Relaxed point defects in HfLu2CaSe6 (C2)

Each is one defect in a periodic cell, named by the atoms that it adds and removes. Nearby atoms may have rearranged, and its site needn't be the most stable one. Unless it was free, the lattice is the bulk crystal's, which may come from another functional.

One Se vacancy (Ca6Hf6Lu12Se35, net moment 0.6 μB), relaxed in r2SCAN:
59
Lattice="-7.9648 -6.1997 -6.525 -7.9648 6.1997 -6.525 -11.4818 0 -25.9613" pbc="T T T"
Se -26.379 0.1 -37.438
Se -23.861 0.099 -34.095
Lu -22.84 -1.997 -32.525
Hf -22.84 1.984 -32.497
Se -18.295 -2.328 -30.92
Se -21.769 0.084 -30.947
Ca -20.55 -1.956 -29.262
Ca -17.171 4.283 -29.254
Lu -17.189 -4.23 -29.208
Lu -20.783 1.904 -29.088
Se -19.261 0.099 -27.63
Se -16.067 2.22 -27.575
Se -16.015 -2.333 -27.53
Lu -18.267 -2 -26.008
Hf -18.28 2.005 -26.012
Se -17.234 0.112 -24.453
Se -13.689 2.189 -24.464
Se -17.125 3.878 -24.461
Se -17.087 -3.995 -24.445
Se -13.653 -2.391 -24.384
Ca -15.986 -1.907 -22.766
Lu -15.9 1.977 -22.83
Se -11.481 -2.365 -21.091
Se -14.727 0.114 -21.082
Se -14.854 3.884 -21.076
Se -14.944 -3.98 -21.005
Se -11.479 2.192 -21.021
Lu -13.701 -1.966 -19.488
Hf -13.714 2.017 -19.507
Se -12.541 -3.988 -17.951
Se -15.963 -2.318 -17.96
Se -15.943 2.204 -17.98
Se -12.68 0.119 -17.924
Se -12.554 3.889 -17.949
Ca -11.43 -1.908 -16.262
Lu -11.412 1.991 -16.256
Se -10.22 -4.013 -14.621
Se -10.176 0.111 -14.565
Se -13.692 2.196 -14.589
Se -10.289 3.889 -14.55
Se -13.666 -2.377 -14.511
Hf -12.296 -4.246 -13.188
Lu -9.12 -1.97 -12.991
Hf -9.218 2.003 -12.949
Se -11.418 -2.355 -11.508
Se -8.129 0.11 -11.411
Se -11.386 2.199 -11.444
Lu -10.253 -4.198 -9.784
Ca -6.852 -1.932 -9.755
Ca -10.261 4.277 -9.773
Lu -6.856 1.987 -9.745
Se -9.108 -2.318 -8.089
Se -5.656 0.112 -8.01
Se -9.097 2.224 -8.035
Lu -8.006 4.314 -6.586
Hf -7.928 -4.195 -6.535
Lu -4.58 -2.008 -6.499
Se -3.653 0.127 -4.887
Se -1.025 0.121 -1.598
